Relaxed structures from a DFT study of an O vacancy near the interface of amorphous HfO2 on amorphous In3GaZn2O8

They can include metastable forms and reference structures, such as a clean host or a free molecule. Learned potentials proposed many of the starting structures, and made any amorphous part.

A periodic cell (Ga10Hf40In30O159Zn20), relaxed in HSE06:
259
Lattice="11 0 0 0 11 0 0 0 26.6804" pbc="T T T"
O 5.117 3.316 0.104
O 4.311 5.869 0.333
In 1.699 9.285 0.271
O 5.001 10.99 0.548
Ga 0.786 4.104 0.709
O 3.472 8.347 0.737
O 10.439 5.399 0.894
In 9.586 1.858 0.961
O 0.458 7.735 1.061
Zn 4.884 1.768 1.281
O 7.028 5.416 1.406
Zn 6.886 7.5 1.468
O 7.352 9.714 1.501
O 8.862 7.419 1.584
In 9.555 9.45 1.804
O 0.531 2.631 1.857
O 1.915 5.048 1.936
O 0.638 10.174 1.895
Zn 5.758 4.102 1.993
In 3.636 6.563 2.124
In 4.742 9.584 2.07
In 1.729 0.947 2.177
Zn 7.141 0.438 2.366
O 6.44 2.291 2.447
In 8.851 5.284 2.364
Ga 0.708 6.433 2.37
O 9.189 0.434 2.479
O 3.461 2.05 2.635
O 9.122 3.231 2.777
O 5.341 7.679 2.78
O 2.996 10.366 3.053
Zn 3.037 3.836 3.247
O 4.632 5.02 3.318
O 2.077 7.309 3.281
O 10.469 5.98 3.636
In 1.426 9.167 3.732
O 5.595 10.797 3.656
Zn 7.644 2.495 3.944
O 10.209 9.125 3.91
In 10.976 3.373 3.969
O 0.63 1.294 4.165
Zn 3.895 0.738 4.261
O 7.896 5.643 4.272
In 9.916 0.176 4.534
In 5.776 6.518 4.613
O 1.848 3.954 4.74
In 9.19 7.405 4.654
O 7.233 8.112 4.82
O 7.965 0.689 4.921
In 6.569 9.943 5.297
O 9.812 3.714 5.623
O 7.064 3.094 5.712
O 3.834 6.819 5.653
O 1.806 9.098 5.761
Ga 8.098 4.645 5.87
In 1.872 1.079 6.124
In 2.591 5.213 6.191
O 6.319 5.501 6.351
O 4.733 9.573 6.398
O 10.778 0.031 6.456
Ga 3.321 8.351 6.527
O 9.854 7.864 6.553
In 7.601 1.409 6.947
Zn 5.494 3.554 6.87
Zn 0.258 9.146 6.924
O 7.426 10.339 7.165
O 5.508 1.505 7.332
O 3.819 4.214 7.485
O 8.797 5.216 7.517
O 1.011 5.465 7.454
In 10.626 3.892 7.612
Ga 4.539 10.962 7.595
O 0.954 2.183 7.834
Ga 9.175 6.948 7.943
O 2.772 0.152 7.98
O 9.134 2.279 7.998
Zn 6.361 6.011 8.161
O 2.824 8.021 8.286
In 10.43 0.618 8.47
O 7.569 7.486 8.749
O 6.321 4.007 8.812
O 0.407 9.706 8.831
Zn 1.466 6.655 8.941
In 7.136 9.586 9.044
Zn 2.189 1.838 9.299
O 10.431 6.984 9.302
O 5.176 10.462 9.32
Zn 5.571 1.496 9.512
In 4.281 4.445 9.526
In 2.439 9.678 9.57
O 7.398 1.303 9.673
In 8.097 3.385 9.688
O 10.098 4.206 9.773
O 5.278 6.365 9.816
O 9.042 10.024 9.763
O 3.995 2.426 9.876
O 2.643 5.642 10.243
Ga 10.453 8.777 10.259
O 10.474 1.177 10.462
O 2.307 0.407 10.746
O 1.307 8.063 10.737
Ga 9.819 5.872 10.775
In 7.008 7.015 10.967
O 8.032 5.235 11.134
In 3.785 7.156 11.101
O 6.611 9.042 11.078
In 8.577 0.583 11.219
O 1.684 2.948 11.181
O 9.149 7.634 11.328
O 3.647 9.145 11.37
In 10.65 3 11.55
Ga 5.2 10.106 11.567
O 8.562 2.693 11.74
Zn 0.749 0.358 11.844
In 3.537 1.9 11.907
O 5.426 0.876 12.12
O 4.059 4.059 12.086
In 2.046 4.768 12.112
O 10.764 9.678 12.098
O 10.89 5.221 12.165
O 5.415 6.746 12.523
In 1.267 8.291 12.807
Zn 8.064 4.167 12.886
O 8.015 10.694 12.975
O 10.836 1.496 13.148
O 2.608 6.6 13.138
In 9.089 8.796 13.076
Ga 4.99 5.087 13.25
O 2.639 1.003 13.568
O 5.199 9.859 13.62
O 6.407 4.089 13.781
O 1.242 3.918 13.945
O 10.661 7.466 13.865
Zn 5.857 8.038 13.977
O 7.715 7.752 14.107
Hf 6.376 0.416 14.208
Zn 3.374 10.367 14.345
O 9.196 4.573 14.411
Hf 10.963 5.553 14.367
O 2.241 8.765 14.617
Zn 9.811 0.732 14.714
Hf 1.205 2.021 14.683
O 4.331 5.308 14.983
O 5.222 1.923 15.069
Hf 3.128 6.996 15.328
O 8.087 0.439 15.371
O 0.511 10.947 15.39
Zn 8.297 6.727 15.574
O 10.458 2.439 15.66
O 4.882 7.991 15.659
Hf 5.834 3.902 15.759
O 1.484 5.904 15.798
O 2.474 2.377 16.227
O 10.007 5.944 16.245
O 5.866 10.762 16.154
O 3.129 10.717 16.291
O 7.492 2.8 16.367
Hf 9.261 3.86 16.44
O 6.96 5.45 16.377
Hf 1.379 9.738 16.697
Hf 4.351 1.223 16.839
O 7.641 7.94 17.063
O 2.461 7.832 17.22
Hf 5.811 8.936 17.198
Hf 7.796 0.922 17.312
O 4.681 3.387 17.322
O 10.793 8.294 17.38
O 0.144 4.12 17.592
Hf 0.652 6.421 17.633
O 9.478 10.698 17.666
Hf 2.021 3.324 17.907
O 9.251 2.094 18.231
O 8.638 4.663 18.212
O 5.953 1.278 18.315
Hf 7.088 6.027 18.345
Hf 9.044 8.82 18.345
O 5.311 7.398 18.426
O 4.505 9.901 18.52
O 7.222 10.035 18.502
O 1.295 10.682 18.477
O 3.373 1.9 18.676
O 2.191 5.193 18.701
O 0.908 2.145 19.118
Hf 10.493 0.582 19.232
O 5.972 4.819 19.308
Hf 10.06 3.695 19.437
Hf 3.654 8.161 19.438
Hf 5.244 3.007 19.456
O 10.7 5.9 19.496
O 8.353 7.199 19.491
O 1.54 7.745 19.753
O 10.025 9.505 19.995
Hf 5.896 10.713 20.02
Hf 2.507 0.701 20.101
O 6.834 2.474 20.507
Hf 1.541 5.802 20.635
O 4.526 1.051 20.726
O 9.847 1.96 20.693
O 8.725 4.52 20.728
O 3.641 6.563 20.677
O 2.73 9.743 20.755
O 5.074 9.04 20.904
O 0.646 0.206 21.002
O 0.496 4.012 21.022
Hf 9.308 6.363 21.142
O 4.314 3.704 21.174
Hf 0.72 9.095 21.196
O 7.335 10.662 21.349
O 2.31 1.945 21.724
O 0.116 7.001 21.869
Hf 7.48 3.528 22
Hf 0.326 2.166 22.088
O 8.047 7.639 22.077
Hf 4.38 5.499 22.275
O 6.401 5.245 22.374
O 2.247 5.643 22.542
Hf 3.911 9.161 22.616
Hf 8.235 9.556 22.635
Hf 4.159 2.164 22.683
O 1.978 8.566 22.818
O 10.247 9.423 22.787
O 4.201 0.055 23.131
O 8.834 5.396 23.071
O 8.905 2.645 23.25
O 6.2 2.376 23.253
O 4.841 7.401 23.269
O 0.608 0.705 23.731
O 4.058 4.051 23.683
O 0.429 3.271 23.806
Hf 7.226 6.649 23.768
Hf 1.345 6.883 23.834
O 7.284 8.706 24.224
O 8.627 10.946 24.204
Hf 9.727 4.221 24.521
O 3.234 1.848 24.594
Hf 7.557 1.709 24.655
Hf 10.508 10.279 24.693
O 3.735 9.217 24.838
O 10.909 5.94 24.899
O 6.121 0.243 24.964
O 5.73 5.814 24.995
O 2.818 6.331 25.029
O 0.57 8.534 25.232
Hf 4.103 0.128 25.294
Hf 1.175 1.905 25.294
O 7.998 3.542 25.438
O 8.378 6.311 25.467
Hf 4.488 7.44 25.62
Hf 3.856 4.388 25.659
Hf 7.275 9.931 26.083
O 10.829 0.588 26.194
O 10.551 3.131 26.172
O 2.117 3.586 26.222
Zn 6.944 4.92 26.247
O 9.275 9.189 26.221
Hf 10.019 7.154 26.366
O 2.352 0.314 26.497
O 6.089 8.298 26.504
O 7.969 0.977 26.584

A periodic cell (Ga20Hf80In60O319Zn40, charge +2), relaxed in HSE06:
519
Lattice="11 11 0 -11 11 0 0 0 26.6804" pbc="T T T"
O -3.061 11.993 0.009
O 4.36 5.791 0.328
In 1.737 9.259 0.261
O 4.355 16.81 0.323
In 1.708 20.267 0.251
O 5.064 11.043 0.526
O -5.996 11.091 0.586
O -7.535 8.321 0.734
O 3.495 8.306 0.712
Ga 0.856 4.067 0.783
Ga 0.86 15.11 0.75
O -0.458 5.396 0.934
In -1.319 12.842 0.944
O -0.465 16.427 0.906
In -1.338 1.821 0.96
Zn -5.874 12.964 1.014
O 0.424 7.803 1.12
Zn 5.094 12.9 1.105
O 0.366 18.853 1.138
O -3.945 5.323 1.434
Zn -4.072 7.416 1.424
Zn 6.903 7.399 1.43
O -3.505 9.639 1.429
O -3.963 16.291 1.44
O 7.45 9.692 1.477
O -2.115 7.347 1.565
O -2.154 18.355 1.564
In -1.349 9.395 1.787
In -1.366 20.394 1.785
In -6.16 9.52 1.948
O 0.72 10.23 1.893
O -10.223 10.261 1.928
In -9.002 11.97 1.93
In 1.922 11.961 1.929
O 0.631 13.624 1.92
O 0.658 2.586 1.978
O 1.958 5.091 1.974
In 4.866 9.545 1.958
O 1.953 16.119 1.965
In 3.674 6.566 2.092
In 3.668 17.546 2.105
Zn -3.715 11.425 2.161
Zn 7.236 11.426 2.314
In -2.082 16.285 2.337
In -2.078 5.269 2.361
Ga 0.736 6.478 2.407
O 3.582 13.171 2.428
Zn 5.954 15.151 2.444
Ga 0.741 17.514 2.405
O -1.731 11.424 2.466
O 9.277 11.412 2.486
O -7.396 13.254 2.457
O 6.476 13.304 2.503
Zn -5.032 15.159 2.511
O -4.668 13.255 2.618
O -1.831 14.216 2.735
O -1.783 3.205 2.781
O -5.613 7.646 2.755
O 5.387 7.655 2.76
O 3.123 10.427 2.921
O -7.793 10.555 3.059
Zn 3.016 3.922 3.262
O 2.129 7.377 3.265
Zn 3.039 14.838 3.257
O 2.128 18.434 3.25
O 4.616 16.058 3.437
O 4.616 5.084 3.46
O -5.107 10.663 3.473
Zn -6.395 12.029 3.548
O 5.77 10.729 3.552
O -0.496 16.996 3.642
O -0.489 5.986 3.672
In 1.54 9.27 3.693
In 1.569 20.333 3.688
Zn 4.211 11.867 3.848
O -0.737 9.101 3.88
O -0.745 20.108 3.873
In 0.041 3.319 4.042
Zn -3.178 13.422 3.951
Zn 7.785 13.465 3.967
In 0.017 14.352 3.987
O -3.097 5.635 4.241
O -3.101 16.659 4.221
O 0.651 12.284 4.308
O 0.738 1.219 4.44
In -1.065 11.115 4.519
In 9.917 11.108 4.518
In -1.791 18.404 4.63
In -5.255 6.606 4.664
In 5.742 6.615 4.671
In -1.778 7.4 4.665
O 1.858 14.993 4.736
O 1.896 3.932 4.797
O -3.735 8.107 4.885
O 7.257 8.117 4.877
O -2.982 11.694 4.936
O 7.989 11.692 4.929
In -4.392 9.958 5.299
In 6.605 9.951 5.326
O 3.448 12.312 5.506
O -1.203 3.645 5.639
O -3.91 14.151 5.612
O -1.182 14.719 5.613
O 3.762 17.911 5.646
O 3.797 6.911 5.685
O 1.828 9.308 5.746
O 7.044 14.112 5.669
Ga -2.924 4.662 5.846
O -9.232 9.403 5.756
Ga -2.903 15.684 5.828
In 2.57 5.276 6.232
O -6.321 9.667 6.238
In 1.509 12.09 6.249
In 2.575 16.25 6.208
O -4.707 5.53 6.343
O 4.718 9.705 6.335
O -4.703 16.519 6.333
In -9.609 11.869 6.375
Ga -7.722 8.475 6.469
Ga 3.323 8.473 6.524
O -0.365 10.999 6.523
O -1.142 18.838 6.537
O -1.116 7.902 6.555
O 10.477 10.945 6.563
O -5.605 12.51 6.736
Zn -5.529 14.574 6.788
Ga 4.233 11.404 6.913
In 7.582 12.439 6.927
In -3.477 12.473 6.905
Zn 5.485 14.608 6.868
Zn 0.297 9.148 6.978
Zn 0.213 20.098 6.978
O -3.632 10.407 7.175
O 7.4 10.375 7.214
O -2.2 5.281 7.445
Ga -6.457 11.08 7.449
O 5.535 12.583 7.397
O 3.807 4.224 7.456
O 0.988 5.466 7.501
O 3.813 15.271 7.492
O -2.235 16.253 7.482
O 0.985 16.487 7.461
In -0.443 14.938 7.639
In -0.459 3.924 7.672
O -8.251 11.287 7.779
O 0.77 2.156 7.934
Ga -1.866 7.009 7.932
O 2.714 11.273 7.915
O 0.822 13.22 7.913
Ga -1.892 17.989 7.94
O -1.964 13.285 8.02
O -1.978 2.307 8.069
Zn -4.671 6.054 8.164
Zn -4.659 17.003 8.156
O 2.717 19.122 8.195
O 2.79 8.088 8.252
In -0.725 11.569 8.541
In 10.146 11.539 8.603
O -3.478 7.539 8.725
O 7.504 7.521 8.733
O -4.704 14.985 8.75
O 6.305 15.093 8.802
O 0.381 20.749 8.847
O 0.457 9.748 8.865
Zn 1.437 6.698 8.982
In -3.936 9.646 9.036
Zn 1.434 17.676 8.952
In 6.972 9.619 9.076
O -5.964 10.469 9.127
O -0.63 6.999 9.3
Zn -8.931 12.924 9.339
O -0.618 17.998 9.284
Zn 5.394 12.309 9.408
Zn 2.108 12.905 9.356
In 4.276 4.413 9.495
In -8.553 9.711 9.543
In 2.592 9.771 9.521
In 4.279 15.456 9.538
O 4.988 10.378 9.579
O -1.973 10.024 9.73
O -3.703 12.219 9.667
O 7.256 12.272 9.736
In -2.98 14.349 9.694
In -3.022 3.36 9.758
O -1.004 4.212 9.797
O 5.255 6.346 9.809
O -5.765 6.416 9.83
O 8.959 10.016 9.759
O -7.057 13.401 9.842
O -0.971 15.203 9.774
Zn -5.539 12.284 9.923
O 3.961 13.447 9.884
O 2.644 5.618 10.224
O 2.617 16.645 10.226
Ga -0.513 8.782 10.256
Ga -0.581 19.77 10.262
O -0.664 1.178 10.541
O -0.583 12.178 10.5
O 1.28 7.993 10.711
O -8.783 11.417 10.684
O 2.307 11.425 10.747
O 1.299 19.059 10.7
Ga -1.242 5.89 10.781
Ga -1.227 16.865 10.763
In 6.973 7.009 10.976
In -4.027 7.058 10.963
O -4.468 9.093 11.033
In 3.765 7.142 11.098
O 6.591 9.02 11.149
O -3.016 16.225 11.131
In 3.739 18.148 11.141
O 1.593 2.949 11.156
O -3.03 5.264 11.165
In -2.468 11.56 11.238
O 1.631 13.938 11.187
O -1.901 7.662 11.332
In 8.43 11.584 11.28
O -1.874 18.621 11.319
O -7.408 9.151 11.393
O 3.538 9.102 11.52
Ga 5.126 10.099 11.549
In -0.444 3.011 11.598
In -0.411 14.002 11.572
O -2.517 13.676 11.728
O -2.535 2.704 11.792
Ga -5.852 10.024 11.761
Zn -10.333 11.352 11.829
Zn 0.749 11.371 11.848
In -7.586 12.913 11.907
In 3.554 12.91 11.917
O -5.693 11.854 11.982
O 3.992 4.018 12.101
In 1.991 4.778 12.082
O -0.222 9.675 12.081
O 4.033 15.083 12.09
In 2.008 15.762 12.091
O -0.26 20.651 12.08
O -0.16 5.217 12.162
O 5.407 11.861 12.218
O -0.151 16.208 12.154
O 5.372 6.702 12.524
O -5.6 6.784 12.552
In 1.32 8.306 12.775
In 1.25 19.288 12.789
Zn -2.98 4.22 12.917
Zn -2.978 15.176 12.885
O -3.03 10.68 12.991
O 8.01 10.659 13.034
In -1.876 8.789 13.096
O 2.592 17.599 13.108
In -1.939 19.766 13.075
O -0.191 1.497 13.167
O 2.572 6.563 13.161
O -0.193 12.498 13.158
Ga 4.936 5.05 13.254
Ga 4.951 16.113 13.268
O -8.411 11.985 13.562
O 2.616 12.006 13.56
O 5.176 9.835 13.657
O -5.804 9.878 13.681
O -4.636 15.052 13.772
O 6.366 15.121 13.807
O 1.213 3.912 13.931
O -0.309 7.479 13.85
O 1.223 14.924 13.938
O -0.353 18.46 13.852
Zn -5.133 8.013 14.045
Zn 5.83 8.019 13.96
O 7.687 7.697 14.084
O -3.271 7.791 14.149
Hf 6.338 11.399 14.218
Zn 3.357 10.361 14.336
Hf -4.587 11.412 14.311
O -1.814 4.596 14.421
Hf -0.034 5.57 14.369
Zn -7.675 10.382 14.379
O -1.826 15.553 14.402
Hf -0.063 16.547 14.359
O 2.232 8.754 14.636
O 2.226 19.763 14.605
Hf 1.172 2.028 14.699
Zn -1.179 11.731 14.741
Zn 9.787 11.717 14.725
Hf 1.2 13.03 14.681
O 4.316 5.282 14.998
O 4.304 16.333 15.003
O -5.791 12.899 15.076
O 5.213 12.931 15.099
Hf 3.121 6.984 15.335
Hf 3.107 18.013 15.345
O -10.504 10.947 15.406
O 0.513 10.947 15.396
O -2.887 11.392 15.417
O 8.063 11.461 15.389
Zn -2.701 6.73 15.596
Zn -2.726 17.718 15.574
O -0.562 2.439 15.672
O -6.133 8.008 15.692
O 4.883 7.957 15.67
O -0.548 13.438 15.671
O 1.482 5.889 15.814
Hf -5.176 14.896 15.759
Hf 5.817 14.91 15.78
O 1.462 16.916 15.784
O -5.122 10.759 16.19
O 5.846 10.754 16.172
O -8.533 13.373 16.23
O 2.464 13.379 16.226
O -1.013 16.934 16.236
O -0.989 5.955 16.25
O -7.883 10.71 16.316
O 3.122 10.714 16.291
Hf -1.75 3.872 16.441
O -4.052 5.464 16.393
O -3.514 13.771 16.358
O 7.478 13.822 16.393
Hf -1.754 14.855 16.439
O -4.04 16.426 16.385
Hf -9.65 9.737 16.718
Hf 1.381 9.733 16.692
Hf 4.341 12.215 16.844
Hf -6.663 12.217 16.862
O -3.358 7.941 17.091
O 7.639 7.933 17.064
O 2.466 7.821 17.241
Hf -5.184 8.927 17.234
Hf 5.806 8.927 17.192
O 2.445 18.834 17.225
Hf 7.788 11.93 17.32
O -6.313 14.373 17.33
O 4.652 14.405 17.342
O -0.205 8.293 17.392
Hf -3.198 11.92 17.356
O -0.219 19.288 17.385
O 0.135 4.118 17.598
Hf 0.652 6.421 17.639
O 0.142 15.123 17.591
Hf 0.634 17.407 17.622
O -1.517 10.695 17.689
O 9.474 10.698 17.676
Hf 2.007 3.32 17.911
Hf 2.029 14.326 17.908
O -2.358 4.673 18.219
O -2.363 15.655 18.218
O -1.757 2.094 18.25
O -5.051 12.27 18.332
O 5.947 12.277 18.316
O -1.754 13.091 18.253
Hf -3.908 6.026 18.364
O -5.692 7.398 18.449
O 5.314 7.39 18.43
Hf -1.948 8.816 18.364
Hf -3.915 17.023 18.352
Hf -1.967 19.819 18.352
O -6.493 9.907 18.54
O 4.502 9.894 18.524
O -3.772 10.038 18.537
O 7.22 10.03 18.509
O -9.719 10.682 18.494
O 1.299 10.679 18.484
O 2.188 5.181 18.709
O -7.637 12.898 18.682
O 3.369 12.894 18.677
O 2.18 16.203 18.693
O 0.896 2.148 19.133
O 0.905 13.15 19.122
Hf -0.524 0.582 19.246
Hf -0.496 11.579 19.243
O -5.016 15.81 19.33
O 5.982 15.814 19.329
Hf -0.943 3.695 19.441
Hf -7.356 8.171 19.444
Hf 3.646 8.155 19.416
Hf 5.249 14.001 19.449
Hf -0.932 14.695 19.437
O -0.297 5.897 19.507
O -2.644 7.201 19.515
Hf -5.754 14.001 19.454
O -0.303 16.899 19.5
O -2.651 18.193 19.5
O 1.536 7.739 19.761
O 1.539 18.755 19.77
O -0.967 9.502 20.012
Hf -5.102 10.715 20.048
Hf 5.902 10.7 20.024
O -0.981 20.502 20.003
Hf -8.508 11.703 20.108
Hf 2.514 11.689 20.094
O -4.173 13.437 20.522
O 6.837 13.452 20.511
Hf 1.547 5.795 20.636
Hf 1.545 16.805 20.629
O -1.171 1.968 20.712
O -2.28 4.525 20.73
O 3.646 6.554 20.653
O -6.487 12.048 20.734
O 4.531 12.045 20.722
O -1.151 12.961 20.71
O -2.271 15.509 20.736
O 3.646 17.559 20.657
O 2.736 9.733 20.753
O -8.277 9.751 20.769
O -5.935 9.036 20.919
O 5.079 9.03 20.905
O 0.487 4.013 21.044
O -10.369 11.211 21.015
O 0.656 11.205 21.008
O 0.505 15.013 21.026
Hf -1.675 6.358 21.145
Hf -1.686 17.354 21.14
Hf 0.729 9.09 21.197
O -6.689 14.695 21.157
O 4.318 14.698 21.157
Hf 0.712 20.097 21.2
O -3.679 10.638 21.401
O 7.33 10.64 21.373
O -8.699 12.944 21.735
O 2.323 12.942 21.716
O 0.129 7.003 21.886
O 0.12 17.997 21.877
Hf -3.494 3.495 21.996
Hf -3.502 14.493 22.001
Hf 0.314 2.169 22.094
O -2.929 7.621 22.113
Hf 0.346 13.166 22.075
O -2.941 18.622 22.099
Hf 4.407 5.502 22.233
Hf 4.409 16.501 22.235
O -4.569 5.221 22.397
O -4.576 16.215 22.391
O 2.273 5.652 22.536
O 2.272 16.65 22.532
Hf -7.098 9.163 22.62
Hf 3.92 9.16 22.605
Hf -2.772 9.534 22.678
Hf 8.219 9.536 22.665
Hf -6.839 13.162 22.662
Hf 4.176 13.163 22.657
O 1.984 8.58 22.828
O -0.759 9.426 22.804
O 1.967 19.581 22.834
O -0.766 20.411 22.801
O -2.111 5.368 23.083
O -6.762 11.054 23.137
O 4.23 11.056 23.123
O -2.13 16.373 23.081
O -2.078 2.631 23.281
O -6.213 7.392 23.283
O 4.81 7.388 23.268
O -4.795 13.367 23.277
O 6.216 13.375 23.263
O -2.109 13.626 23.295
O 4.039 4.061 23.638
O 4.056 15.065 23.643
O 0.606 0.694 23.731
O 0.622 11.698 23.722
O 0.444 3.264 23.839
Hf -3.702 6.582 23.803
Hf 1.371 6.883 23.823
O 0.438 14.265 23.812
Hf -3.722 17.6 23.793
Hf 1.362 17.875 23.818
O 8.631 10.928 24.245
O -3.702 8.642 24.272
O 7.291 8.66 24.264
O -2.377 10.92 24.283
Hf -1.266 15.223 24.548
Hf -1.26 4.229 24.562
O -7.782 12.833 24.567
O 3.23 12.845 24.562
Hf -0.455 10.264 24.686
Hf -3.463 12.726 24.697
Hf 7.56 12.716 24.677
Hf -0.479 21.261 24.687
O 3.773 9.224 24.847
O -0.036 5.923 24.915
O -7.256 9.228 24.861
O 6.157 11.215 24.946
O -0.06 16.929 24.901
O -5.218 5.829 25.006
O 5.771 5.827 24.996
O 2.836 6.32 25.045
O -4.848 11.203 24.992
O 2.82 17.327 25.05
O 0.63 8.527 25.237
O 0.597 19.518 25.243
Hf 1.189 1.91 25.27
Hf -6.855 11.138 25.277
Hf 4.149 11.141 25.266
Hf 1.194 12.926 25.257
O -2.934 3.517 25.492
O -2.553 6.246 25.487
O -2.928 14.515 25.512
O -2.581 17.262 25.487
Hf 3.852 4.373 25.597
Hf -6.496 7.411 25.581
Hf 4.516 7.418 25.587
Hf 3.874 15.36 25.609
Hf -3.653 9.875 26.053
Hf 7.312 9.913 26.083
O -0.127 0.568 26.205
O -0.373 3.125 26.241
O -1.656 9.146 26.196
O -0.138 11.598 26.189
O -0.369 14.151 26.21
O -1.691 20.167 26.216
O 2.197 3.508 26.314
Zn -4.212 4.705 26.311
O -5.684 14.219 26.325
O 2.19 14.533 26.286
Zn -4.208 15.73 26.297
Hf -0.943 7.114 26.368
O 5.291 14.218 26.412
Hf -0.969 18.123 26.353
O -8.603 11.322 26.519
O 2.395 11.315 26.503
O -4.966 8.347 26.565
O 6.063 8.322 26.566
O 7.98 11.975 26.631
